Relaxed structures from a DFT study of Tc on Al's site in AlN (P63mc)

They can include metastable forms and reference structures, such as a clean host or a free molecule. Learned potentials proposed many of the starting structures, and made any amorphous part.

A periodic cell (Al149N150Tc, charge +2, net moment 2 μB), relaxed in HSE06:
300
Lattice="15.5237 0 0 -7.7618 13.4439 0 0 0 14.9044" pbc="T T T"
N 0.002 1.792 1.894
N 3.107 1.791 1.892
N 6.209 1.791 1.893
N 9.31 1.791 1.892
N 12.416 1.792 1.894
N -1.553 4.481 1.894
N 1.554 4.48 1.894
N 4.658 4.474 1.891
N 7.76 4.474 1.891
N 10.864 4.48 1.894
N 6.209 7.136 1.885
N -3.105 7.172 1.894
N -0.001 7.172 1.894
N 3.104 7.17 1.895
N 9.314 7.17 1.895
N -4.652 9.864 1.891
N -1.553 9.863 1.892
N 1.546 9.864 1.891
N 4.627 9.876 1.885
N 7.791 9.876 1.885
N -3.104 12.548 1.893
N -0.002 12.548 1.893
N 6.209 12.548 1.895
N -6.203 12.55 1.891
N 3.097 12.55 1.891
Tc 6.209 8.963 2.375
Al 1.558 0.908 2.482
Al 4.659 0.895 2.481
Al 7.759 0.895 2.481
Al 10.86 0.908 2.482
Al 13.971 0.917 2.483
Al -0.003 3.586 2.481
Al 3.097 3.574 2.482
Al 6.209 3.572 2.485
Al 9.321 3.574 2.482
Al 12.42 3.586 2.481
Al 4.594 6.223 2.505
Al 7.823 6.223 2.505
Al -1.553 6.272 2.481
Al 1.534 6.263 2.483
Al 10.884 6.263 2.483
Al 3.029 8.934 2.505
Al 9.389 8.934 2.505
Al -3.092 8.962 2.482
Al -0.014 8.962 2.482
Al -4.647 11.658 2.485
Al -1.553 11.654 2.481
Al 1.54 11.658 2.485
Al 4.643 11.731 2.505
Al 7.774 11.73 2.505
N 6.209 8.963 4.318
N 1.551 0.896 4.378
N 4.656 0.897 4.378
N 7.762 0.897 4.378
N 10.866 0.896 4.378
N 13.971 0.894 4.378
N -0.001 3.585 4.377
N 3.104 3.586 4.378
N 6.209 3.587 4.38
N 9.313 3.586 4.378
N 12.418 3.585 4.377
N -1.553 6.274 4.377
N 1.554 6.275 4.378
N 4.654 6.274 4.38
N 7.763 6.274 4.38
N 10.864 6.275 4.378
N -3.106 8.962 4.378
N 0 8.962 4.378
N 3.103 8.961 4.38
N 9.315 8.961 4.38
N -4.66 11.65 4.38
N -1.553 11.651 4.378
N 1.553 11.65 4.38
N 4.657 11.653 4.38
N 7.76 11.653 4.38
Al 0 1.796 4.969
Al 3.106 1.792 4.969
Al 6.209 1.788 4.969
Al 9.312 1.792 4.969
Al 12.417 1.796 4.969
Al -1.553 4.481 4.967
Al 1.549 4.479 4.969
Al 4.654 4.466 4.978
Al 7.764 4.466 4.978
Al 10.869 4.479 4.969
Al 6.209 7.121 4.986
Al -3.102 7.169 4.969
Al -0.004 7.169 4.969
Al 3.093 7.164 4.985
Al 9.324 7.164 4.985
Al -4.643 9.864 4.978
Al -1.553 9.861 4.969
Al 1.537 9.864 4.978
Al 4.614 9.883 4.986
Al 7.804 9.883 4.985
Al -3.102 12.55 4.969
Al -0.004 12.55 4.969
Al -6.198 12.558 4.978
Al 3.092 12.558 4.978
Al 6.209 12.56 4.985
N -0.001 1.791 6.864
N 3.104 1.793 6.864
N 6.209 1.794 6.864
N 9.314 1.793 6.864
N 12.418 1.791 6.864
N -1.553 4.481 6.863
N 1.552 4.482 6.864
N 4.658 4.485 6.868
N 7.76 4.485 6.868
N 10.865 4.482 6.864
N -3.106 7.17 6.864
N 0 7.17 6.864
N 3.106 7.171 6.871
N 6.209 7.18 6.86
N 9.311 7.171 6.871
N -4.662 9.858 6.868
N -1.553 9.858 6.864
N 1.556 9.858 6.868
N 4.665 9.854 6.86
N 7.753 9.854 6.86
N -6.213 12.545 6.868
N -3.106 12.547 6.863
N 0 12.547 6.863
N 3.107 12.545 6.868
N 6.209 12.545 6.871
Al 1.552 0.899 7.454
Al 4.657 0.896 7.452
Al 7.761 0.896 7.452
Al 10.866 0.899 7.454
Al 13.971 0.902 7.456
Al -0.002 3.586 7.451
Al 3.101 3.584 7.454
Al 6.209 3.582 7.456
Al 9.316 3.584 7.454
Al 12.419 3.586 7.451
Al -1.553 6.273 7.451
Al 1.547 6.271 7.456
Al 4.653 6.271 7.464
Al 7.765 6.271 7.464
Al 10.871 6.271 7.456
Al -3.103 8.961 7.454
Al -0.003 8.961 7.454
Al 3.1 8.961 7.464
Al 6.209 8.963 7.477
Al 9.317 8.961 7.464
Al -4.655 11.653 7.456
Al -1.553 11.652 7.452
Al 1.549 11.653 7.456
Al 4.656 11.656 7.464
Al 7.761 11.656 7.464
N 1.551 0.896 9.349
N 4.656 0.896 9.348
N 7.761 0.896 9.348
N 10.867 0.896 9.349
N -0.001 3.585 9.348
N 3.104 3.586 9.349
N 9.314 3.586 9.349
N 12.418 3.585 9.348
N -1.553 6.274 9.348
N -3.106 8.962 9.349
N 0 8.962 9.349
N -1.553 11.651 9.348
N 13.971 0.896 9.35
N 6.209 3.585 9.351
N 1.552 6.274 9.35
N 4.66 6.276 9.358
N 7.757 6.276 9.358
N 10.865 6.274 9.351
N 3.108 8.964 9.358
N 6.209 8.963 9.369
N 9.309 8.964 9.358
N 4.657 11.647 9.358
N 7.761 11.647 9.358
N -4.658 11.651 9.351
N 1.552 11.651 9.351
Al 0 1.795 9.935
Al 3.105 1.792 9.934
Al 6.209 1.79 9.934
Al 9.313 1.792 9.934
Al 12.418 1.795 9.935
Al -1.553 4.481 9.933
Al 1.55 4.48 9.935
Al 4.656 4.476 9.935
Al 7.762 4.476 9.935
Al 10.867 4.48 9.935
Al -3.103 7.169 9.935
Al -0.003 7.169 9.935
Al 3.1 7.168 9.937
Al 9.318 7.168 9.937
Al -4.653 9.861 9.935
Al -1.553 9.86 9.934
Al 1.547 9.861 9.935
Al -3.103 12.549 9.934
Al -0.003 12.549 9.934
Al -6.206 12.551 9.935
Al 3.1 12.551 9.935
Al 6.209 12.552 9.937
Al 6.209 7.167 9.95
Al 4.654 9.861 9.95
Al 7.764 9.86 9.95
N 0 1.793 11.833
N 3.105 1.792 11.831
N 6.209 1.792 11.832
N 9.313 1.792 11.831
N 12.418 1.793 11.833
N -1.553 4.481 11.831
N 1.551 4.481 11.833
N 4.656 4.479 11.834
N 7.761 4.479 11.834
N 10.866 4.481 11.833
N -3.105 7.17 11.833
N -0.001 7.17 11.833
N 3.102 7.169 11.836
N 9.316 7.169 11.836
N -4.655 9.86 11.834
N -1.553 9.86 11.831
N 1.549 9.86 11.834
N -6.208 12.549 11.834
N -3.105 12.548 11.832
N -0.001 12.548 11.832
N 3.102 12.549 11.834
N 6.209 12.55 11.836
N 6.209 7.171 11.861
N 4.657 9.859 11.861
N 7.761 9.859 11.861
Al 1.553 0.901 12.414
Al 4.657 0.896 12.415
Al 7.76 0.896 12.415
Al 10.864 0.901 12.414
Al 13.971 0.905 12.415
Al -0.002 3.586 12.415
Al 3.101 3.581 12.414
Al 6.209 3.579 12.414
Al 9.317 3.581 12.414
Al 12.42 3.586 12.415
Al -1.553 6.272 12.415
Al 1.544 6.269 12.415
Al 4.644 6.263 12.409
Al 7.773 6.263 12.409
Al 10.873 6.269 12.415
Al -3.1 8.961 12.414
Al -0.006 8.961 12.414
Al 3.088 8.958 12.409
Al 6.209 8.963 12.413
Al 9.329 8.958 12.409
Al -4.653 11.654 12.414
Al -1.553 11.652 12.415
Al 1.547 11.654 12.414
Al 4.653 11.667 12.409
Al 7.765 11.667 12.409
N 1.552 0.899 14.314
N 4.656 0.896 14.314
N 7.761 0.896 14.314
N 10.866 0.899 14.314
N 13.971 0.899 14.317
N -0.002 3.585 14.315
N 3.102 3.584 14.314
N 6.209 3.585 14.316
N 9.316 3.584 14.314
N 12.419 3.585 14.315
N -1.553 6.273 14.315
N 1.549 6.272 14.317
N 4.648 6.268 14.318
N 7.77 6.268 14.318
N 10.868 6.272 14.317
N -3.103 8.961 14.314
N -0.003 8.961 14.314
N 3.095 8.958 14.318
N 9.323 8.958 14.318
N -4.657 11.652 14.316
N -1.553 11.651 14.314
N 1.551 11.652 14.316
N 4.655 11.662 14.318
N 7.762 11.662 14.318
N 6.209 8.963 14.375
Al 6.209 7.133 14.817
Al 4.625 9.877 14.817
Al 7.793 9.877 14.817
Al 0.001 1.797 14.898
Al 3.106 1.791 14.896
Al 6.209 1.788 14.898
Al 9.312 1.791 14.896
Al 12.417 1.797 14.898
Al -1.553 4.481 14.899
Al 1.548 4.478 14.898
Al 4.653 4.465 14.893
Al 7.765 4.465 14.893
Al 10.869 4.478 14.898
Al -3.101 7.169 14.898
Al -0.006 7.169 14.898
Al 3.091 7.163 14.893
Al 9.326 7.163 14.893
Al -4.642 9.864 14.893
Al -1.553 9.861 14.896
Al 1.536 9.864 14.893
Al -3.102 12.55 14.898
Al -0.005 12.55 14.898
Al -6.198 12.559 14.893
Al 3.092 12.559 14.893
Al 6.209 12.562 14.893

A periodic cell (Al149N150Tc, charge +1, net moment 1 μB), relaxed in HSE06:
300
Lattice="15.5237 0 0 -7.7618 13.4439 0 0 0 14.9044" pbc="T T T"
N 0.001 1.792 1.895
N 3.106 1.791 1.894
N 6.208 1.791 1.895
N 9.31 1.793 1.894
N 12.418 1.791 1.896
N -1.552 4.481 1.896
N 1.554 4.48 1.895
N 4.654 4.469 1.892
N 7.767 4.468 1.894
N 10.867 4.479 1.896
N 6.227 7.074 1.87
N -3.102 7.17 1.896
N 0.001 7.171 1.896
N 3.109 7.172 1.897
N 9.318 7.168 1.899
N -4.644 9.861 1.894
N -1.555 9.862 1.894
N 1.531 9.864 1.893
N 4.552 9.921 1.878
N 7.851 9.891 1.87
N -3.105 12.549 1.895
N -0.005 12.55 1.895
N 6.21 12.543 1.897
N -6.201 12.555 1.892
N 3.089 12.563 1.894
Tc 6.157 8.987 2.254
Al 1.557 0.904 2.484
Al 4.657 0.896 2.483
Al 7.759 0.897 2.483
Al 10.859 0.911 2.486
Al 13.973 0.907 2.484
Al -0.001 3.585 2.483
Al 3.1 3.577 2.484
Al 6.21 3.577 2.484
Al 9.32 3.577 2.485
Al 12.421 3.585 2.483
Al 4.628 6.234 2.501
Al 7.805 6.232 2.51
Al -1.552 6.271 2.483
Al 1.544 6.266 2.484
Al 10.878 6.267 2.485
Al 3.027 8.943 2.51
Al 9.37 8.947 2.509
Al -3.096 8.961 2.485
Al -0.017 8.962 2.486
Al -4.651 11.654 2.484
Al -1.555 11.653 2.483
Al 1.54 11.658 2.486
Al 4.636 11.729 2.51
Al 7.78 11.695 2.501
N 6.204 8.965 4.325
N 1.552 0.896 4.381
N 4.656 0.897 4.38
N 7.761 0.897 4.38
N 10.865 0.898 4.382
N 13.971 0.895 4.38
N 0 3.585 4.38
N 3.104 3.585 4.381
N 6.209 3.586 4.381
N 9.314 3.585 4.382
N 12.419 3.585 4.38
N -1.552 6.273 4.38
N 1.553 6.275 4.38
N 4.652 6.271 4.381
N 7.766 6.272 4.39
N 10.866 6.274 4.382
N -3.106 8.962 4.382
N -0.002 8.963 4.382
N 3.095 8.962 4.386
N 9.318 8.959 4.389
N -4.659 11.65 4.381
N -1.554 11.651 4.38
N 1.551 11.652 4.383
N 4.652 11.659 4.387
N 7.761 11.657 4.382
Al 0 1.794 4.969
Al 3.105 1.792 4.97
Al 6.208 1.791 4.968
Al 9.311 1.793 4.971
Al 12.418 1.794 4.97
Al -1.552 4.481 4.968
Al 1.551 4.48 4.969
Al 4.656 4.474 4.975
Al 7.762 4.474 4.977
Al 10.868 4.48 4.97
Al -3.103 7.169 4.97
Al -0.002 7.169 4.97
Al 3.099 7.167 4.979
Al 6.205 7.165 4.955
Al 9.32 7.167 4.982
Al -4.652 9.862 4.977
Al -1.555 9.86 4.971
Al 1.541 9.864 4.979
Al 4.647 9.864 4.964
Al 7.763 9.864 4.954
Al -3.105 12.549 4.968
Al -0.005 12.55 4.969
Al -6.204 12.551 4.975
Al 3.094 12.554 4.979
Al 6.21 12.554 4.979
N -0.001 1.792 6.865
N 3.104 1.793 6.866
N 6.208 1.793 6.865
N 9.313 1.793 6.867
N 12.418 1.792 6.866
N -1.553 4.481 6.864
N 1.552 4.482 6.865
N 4.657 4.484 6.869
N 7.76 4.482 6.871
N 10.866 4.481 6.866
N -3.105 7.17 6.866
N 0 7.17 6.865
N 3.105 7.171 6.871
N 6.208 7.178 6.854
N 9.313 7.17 6.873
N -4.659 9.859 6.87
N -1.554 9.859 6.867
N 1.552 9.859 6.871
N 4.661 9.856 6.857
N 7.754 9.855 6.854
N -6.212 12.546 6.869
N -3.106 12.548 6.865
N -0.001 12.548 6.865
N 3.104 12.547 6.872
N 6.208 12.546 6.871
Al 1.551 0.897 7.453
Al 4.656 0.896 7.452
Al 7.76 0.897 7.453
Al 10.866 0.899 7.454
Al 13.971 0.899 7.454
Al -0.001 3.585 7.452
Al 3.103 3.585 7.453
Al 6.208 3.583 7.455
Al 9.315 3.585 7.454
Al 12.419 3.585 7.452
Al -1.553 6.273 7.452
Al 1.55 6.273 7.454
Al 4.659 6.275 7.455
Al 7.759 6.275 7.454
Al 10.869 6.272 7.454
Al -3.105 8.961 7.454
Al -0.003 8.962 7.454
Al 3.105 8.964 7.457
Al 6.209 8.963 7.46
Al 9.311 8.964 7.454
Al 7.761 11.648 7.455
Al -4.656 11.653 7.454
Al -1.554 11.652 7.452
Al 1.548 11.653 7.456
Al 4.656 11.65 7.456
N 1.551 0.896 9.349
N 4.656 0.896 9.349
N 7.761 0.897 9.349
N 13.971 0.896 9.35
N -0.001 3.585 9.349
N 3.104 3.586 9.349
N 9.314 3.586 9.35
N 12.419 3.585 9.349
N -1.553 6.273 9.349
N 1.552 6.274 9.35
N 10.866 6.273 9.35
N -3.106 8.962 9.35
N -4.658 11.652 9.35
N -1.554 11.652 9.349
N 10.866 0.897 9.35
N 6.208 3.584 9.35
N 4.66 6.277 9.355
N 7.756 6.277 9.354
N -0.001 8.962 9.35
N 3.108 8.965 9.356
N 6.208 8.963 9.36
N 9.309 8.965 9.354
N 4.656 11.647 9.356
N 7.761 11.647 9.355
N 1.55 11.652 9.352
Al -0.001 1.794 9.935
Al 3.104 1.792 9.934
Al 6.208 1.791 9.935
Al 9.312 1.793 9.934
Al 12.418 1.794 9.935
Al -1.553 4.481 9.935
Al 1.551 4.481 9.935
Al 4.656 4.479 9.933
Al 7.761 4.479 9.932
Al 10.867 4.481 9.935
Al -3.104 7.169 9.935
Al -0.002 7.169 9.935
Al 3.102 7.169 9.933
Al 6.209 7.172 9.947
Al 9.316 7.169 9.931
Al -4.656 9.86 9.932
Al -1.554 9.86 9.934
Al 1.548 9.861 9.934
Al 4.657 9.858 9.948
Al 7.76 9.858 9.947
Al -6.208 12.549 9.933
Al -3.105 12.549 9.935
Al -0.003 12.549 9.935
Al 3.101 12.55 9.934
Al 6.209 12.55 9.933
N -0.001 1.793 11.833
N 3.105 1.792 11.831
N 6.208 1.792 11.833
N 9.312 1.792 11.832
N 12.418 1.793 11.833
N -1.553 4.481 11.833
N 1.551 4.481 11.833
N 4.656 4.479 11.831
N 7.761 4.479 11.83
N 10.867 4.481 11.833
N -3.104 7.17 11.833
N -0.001 7.17 11.833
N 3.101 7.169 11.832
N 9.317 7.168 11.83
N -4.656 9.86 11.83
N -1.554 9.86 11.832
N 1.548 9.861 11.832
N -6.209 12.548 11.831
N -3.106 12.548 11.833
N -0.002 12.548 11.833
N 3.101 12.55 11.832
N 6.208 12.551 11.832
N 6.209 7.176 11.859
N 4.66 9.857 11.862
N 7.756 9.856 11.859
Al 1.553 0.899 12.415
Al 4.656 0.896 12.417
Al 7.76 0.897 12.417
Al 10.864 0.901 12.415
Al 13.971 0.902 12.417
Al -0.001 3.585 12.417
Al 3.102 3.583 12.415
Al 6.209 3.583 12.416
Al 9.316 3.583 12.415
Al 12.419 3.586 12.418
Al -1.553 6.273 12.418
Al 1.547 6.271 12.417
Al 4.647 6.266 12.411
Al 7.772 6.266 12.41
Al 10.87 6.271 12.417
Al -3.103 8.962 12.415
Al -0.005 8.962 12.415
Al 3.09 8.958 12.409
Al 6.209 8.962 12.439
Al 9.326 8.957 12.41
Al -4.656 11.652 12.416
Al -1.554 11.652 12.417
Al 1.548 11.654 12.416
Al 4.654 11.666 12.409
Al 7.763 11.663 12.411
N 1.552 0.899 14.314
N 4.656 0.896 14.316
N 7.761 0.897 14.316
N 10.865 0.901 14.314
N 13.971 0.898 14.318
N -0.001 3.585 14.316
N 3.102 3.583 14.314
N 6.21 3.586 14.316
N 9.317 3.583 14.314
N 12.42 3.585 14.316
N -1.552 6.273 14.316
N 1.55 6.273 14.318
N 4.645 6.266 14.31
N 7.774 6.265 14.308
N 10.869 6.272 14.317
N -3.103 8.96 14.314
N -0.005 8.961 14.314
N 3.088 8.958 14.312
N 9.327 8.956 14.308
N -4.658 11.65 14.316
N -1.554 11.651 14.316
N 1.55 11.652 14.317
N 4.652 11.668 14.311
N 7.762 11.665 14.31
N 6.206 8.964 14.416
Al 4.609 9.886 14.839
Al 0.001 1.795 14.9
Al 3.105 1.792 14.9
Al 6.208 1.791 14.901
Al 9.312 1.793 14.9
Al 12.417 1.796 14.901
Al -1.552 4.481 14.901
Al 1.55 4.479 14.9
Al 4.652 4.469 14.897
Al 7.767 4.47 14.899
Al 10.869 4.479 14.901
Al 6.211 7.117 14.859
Al -3.102 7.169 14.901
Al -0.004 7.169 14.901
Al 3.097 7.165 14.898
Al 9.323 7.165 14.9
Al -4.646 9.859 14.899
Al -1.555 9.86 14.9
Al 1.534 9.862 14.898
Al 7.807 9.883 14.86
Al -3.104 12.549 14.901
Al -6.202 12.557 14.898
Al -0.005 12.55 14.901
Al 3.093 12.561 14.898
Al 6.21 12.556 14.898

A periodic cell (Al149N150Tc), relaxed in HSE06:
300
Lattice="15.5237 0 0 -7.7618 13.4439 0 0 0 14.9044" pbc="T T T"
Al 0.003 1.795 0.001
Al 3.104 1.794 0
Al 6.205 1.795 0.001
Al 9.287 1.835 0.023
Al 12.444 1.835 0.023
Al -1.547 4.491 0.003
Al 1.553 4.481 0
Al 4.655 4.481 0
Al 7.755 4.491 0.003
Al 10.866 4.487 0
Al -3.106 7.171 -0.001
Al -0.006 7.16 0.003
Al 3.104 7.166 0.001
Al 6.214 7.16 0.003
Al 9.314 7.171 -0.001
Al 1.528 9.816 0.023
Al 4.68 9.816 0.023
Al -4.658 9.859 -0.001
Al -1.558 9.856 0
Al 7.766 9.856 0
Al -6.199 12.549 0.003
Al -3.117 12.549 0.003
Al -0.05 12.549 0.023
Al 6.258 12.549 0.023
N 0.001 1.794 1.899
N 3.104 1.793 1.898
N 6.207 1.794 1.899
N 9.305 1.801 1.907
N 12.426 1.801 1.907
N -1.552 4.483 1.901
N 1.552 4.481 1.898
N 4.656 4.481 1.898
N 7.76 4.483 1.901
N 10.866 4.482 1.899
N -3.105 7.17 1.898
N -0.002 7.168 1.901
N 3.104 7.169 1.899
N 6.21 7.168 1.901
N 9.313 7.17 1.898
N 1.549 9.848 1.907
N 4.66 9.848 1.907
N -4.658 9.859 1.898
N -1.554 9.859 1.899
N 7.762 9.859 1.899
N -6.208 12.548 1.901
N -3.108 12.548 1.901
N 3.104 12.548 1.858
N -0.012 12.551 1.907
N 6.22 12.551 1.907
Al 1.552 0.897 2.485
Al 4.656 0.897 2.485
Al 7.76 0.897 2.492
Al 10.866 0.88 2.452
Al 13.972 0.897 2.492
Al 0 3.586 2.485
Al 3.104 3.585 2.485
Al 6.208 3.586 2.485
Al 9.314 3.59 2.491
Al 12.418 3.59 2.491
Al -1.554 6.274 2.488
Al 1.552 6.273 2.485
Al 4.657 6.273 2.485
Al 7.762 6.274 2.488
Al 10.866 6.275 2.484
Al -3.106 8.962 2.484
Al -0.004 8.961 2.491
Al 3.104 8.961 2.492
Al 6.213 8.961 2.491
Al 9.314 8.962 2.484
Al -1.557 11.649 2.491
Al 7.765 11.649 2.491
Al -4.658 11.651 2.488
Al 1.566 11.66 2.452
Al 4.642 11.66 2.452
N 1.552 0.897 4.383
N 4.656 0.897 4.383
N 7.76 0.897 4.388
N 10.866 0.895 4.368
N 13.971 0.897 4.388
N 0 3.585 4.383
N 3.104 3.585 4.382
N 6.208 3.586 4.383
N 9.314 3.587 4.387
N 12.418 3.587 4.387
N -1.553 6.274 4.384
N 1.552 6.273 4.383
N 4.656 6.273 4.383
N 7.762 6.274 4.384
N 10.866 6.275 4.382
N -3.106 8.962 4.382
N -0.002 8.962 4.387
N 3.104 8.962 4.388
N 6.21 8.962 4.387
N 9.314 8.962 4.382
N -4.658 11.651 4.384
N -1.554 11.651 4.387
N 1.553 11.653 4.368
N 4.655 11.653 4.368
N 7.763 11.651 4.387
Al 0 1.793 4.969
Al 3.104 1.793 4.969
Al 6.208 1.793 4.969
Al 9.319 1.79 4.964
Al 12.413 1.79 4.964
Al -1.552 4.481 4.969
Al 1.552 4.481 4.969
Al 4.656 4.481 4.969
Al 7.76 4.481 4.969
Al 10.866 4.483 4.97
Al -3.106 7.171 4.969
Al 0 7.17 4.969
Al 3.104 7.17 4.969
Al 6.208 7.17 4.969
Al 9.314 7.171 4.969
Al -4.658 9.859 4.969
Al -1.555 9.858 4.97
Al 1.552 9.865 4.964
Al 4.657 9.865 4.964
Al 7.763 9.858 4.97
Al -6.21 12.549 4.969
Al -3.106 12.549 4.969
Al 0.004 12.545 4.964
Al 3.104 12.548 4.956
Al 6.204 12.545 4.964
N 0.001 1.793 6.865
N 3.104 1.793 6.866
N 6.208 1.793 6.865
N 9.317 1.791 6.867
N 12.415 1.791 6.867
N -1.552 4.481 6.866
N 1.552 4.481 6.866
N 4.656 4.481 6.866
N 7.76 4.481 6.866
N 10.866 4.484 6.866
N -3.106 7.171 6.866
N 0 7.17 6.866
N 3.104 7.169 6.865
N 6.208 7.17 6.866
N 9.314 7.17 6.866
N -4.658 9.859 6.866
N -1.555 9.858 6.866
N 1.551 9.863 6.867
N 4.657 9.863 6.867
N 7.763 9.858 6.866
N -6.21 12.549 6.866
N -3.106 12.549 6.866
N 0.003 12.545 6.867
N 3.104 12.548 6.863
N 6.206 12.545 6.867
Al 7.761 0.897 7.445
Al 13.971 0.897 7.445
Al 9.314 3.586 7.448
Al 12.418 3.586 7.448
Al -0.001 8.963 7.448
Al 3.104 8.962 7.445
Al 6.21 8.963 7.448
Al -1.553 11.651 7.448
Al 7.761 11.651 7.448
Al 1.552 0.897 7.452
Al 4.656 0.897 7.452
Al 10.866 0.891 7.457
Al 0 3.585 7.452
Al 3.104 3.585 7.452
Al 6.208 3.585 7.452
Al -1.553 6.274 7.451
Al 1.552 6.274 7.452
Al 4.656 6.274 7.452
Al 7.761 6.274 7.451
Al 10.866 6.275 7.453
Al -3.106 8.963 7.453
Al 9.314 8.963 7.453
Al -4.658 11.651 7.451
Al 1.556 11.654 7.457
Al 4.652 11.654 7.457
N 1.552 0.897 9.349
N 4.656 0.897 9.349
N 7.758 0.898 9.341
N 13.974 0.898 9.341
N 0 3.585 9.349
N 3.104 3.585 9.35
N 6.208 3.585 9.349
N 9.314 3.588 9.345
N 12.418 3.588 9.345
N -1.554 6.274 9.348
N 1.552 6.273 9.349
N 4.656 6.273 9.349
N 7.762 6.274 9.348
N -0.003 8.962 9.345
N 3.104 8.959 9.341
N 6.211 8.962 9.345
N -4.658 11.651 9.348
N -1.555 11.65 9.345
N 7.763 11.65 9.345
N 10.866 0.889 9.368
N 10.866 6.275 9.35
N -3.106 8.963 9.35
N 9.314 8.963 9.35
N 1.558 11.655 9.368
N 4.65 11.655 9.368
Al 0.001 1.793 9.935
Al 3.104 1.793 9.936
Al 6.208 1.793 9.935
Al 9.306 1.797 9.927
Al 12.426 1.797 9.927
Al -1.552 4.483 9.933
Al 1.552 4.481 9.936
Al 4.656 4.481 9.936
Al 7.76 4.483 9.933
Al 10.866 4.482 9.934
Al -3.105 7.17 9.935
Al -0.001 7.169 9.933
Al 3.104 7.169 9.935
Al 6.209 7.169 9.933
Al 9.314 7.17 9.935
Al -4.658 9.859 9.935
Al -1.553 9.859 9.934
Al 1.552 9.85 9.927
Al 4.656 9.85 9.927
Al 7.761 9.859 9.934
Al -6.209 12.548 9.933
Al -3.107 12.548 9.933
Al -0.008 12.552 9.927
Al 6.216 12.552 9.927
Al 3.104 12.548 9.972
N 0.001 1.794 11.834
N 3.104 1.794 11.834
N 6.207 1.794 11.834
N 9.299 1.803 11.818
N 12.432 1.803 11.818
N -1.55 4.484 11.83
N 1.552 4.481 11.834
N 4.656 4.481 11.834
N 7.758 4.484 11.83
N 10.866 4.481 11.833
N -3.105 7.17 11.833
N -0.001 7.166 11.83
N 3.104 7.168 11.834
N 6.209 7.166 11.83
N 9.313 7.17 11.833
N 1.55 9.842 11.818
N 4.658 9.842 11.818
N -4.658 9.859 11.833
N -1.553 9.859 11.833
N 7.761 9.859 11.833
N -6.206 12.549 11.83
N -3.109 12.549 11.83
N -0.016 12.555 11.818
N 6.224 12.555 11.818
N 3.104 12.548 11.933
Al 1.553 0.896 12.419
Al 4.655 0.897 12.419
Al 7.76 0.897 12.419
Al 13.972 0.897 12.419
Al 10.866 0.951 12.402
Al 0 3.586 12.419
Al 3.104 3.585 12.419
Al 6.208 3.586 12.419
Al 9.308 3.592 12.419
Al 12.423 3.592 12.419
Al -1.553 6.274 12.418
Al 1.551 6.273 12.419
Al 4.657 6.273 12.419
Al 7.761 6.274 12.418
Al 10.866 6.275 12.42
Al -3.106 8.962 12.42
Al -0.004 8.955 12.419
Al 3.104 8.961 12.419
Al 6.212 8.955 12.419
Al 9.314 8.962 12.42
Al 1.505 11.624 12.402
Al 4.703 11.624 12.402
Al -4.658 11.652 12.418
Al -1.561 11.653 12.419
Al 7.77 11.653 12.419
N 1.553 0.897 14.318
N 4.655 0.897 14.318
N 7.763 0.896 14.321
N 13.969 0.895 14.321
N 10.866 1.069 14.28
N 0 3.586 14.318
N 3.104 3.585 14.318
N 6.208 3.586 14.318
N 9.302 3.61 14.316
N 12.43 3.61 14.316
N -1.554 6.275 14.316
N 1.551 6.273 14.318
N 4.657 6.273 14.318
N 7.762 6.275 14.316
N 10.866 6.277 14.317
N -0.016 8.941 14.316
N 6.224 8.941 14.316
N -3.108 8.961 14.317
N 3.104 8.965 14.321
N 9.316 8.961 14.317
N -1.58 11.649 14.316
N 1.403 11.566 14.28
N 4.805 11.566 14.28
N 7.788 11.649 14.316
N -4.658 11.65 14.316
Tc 3.104 12.548 14.569
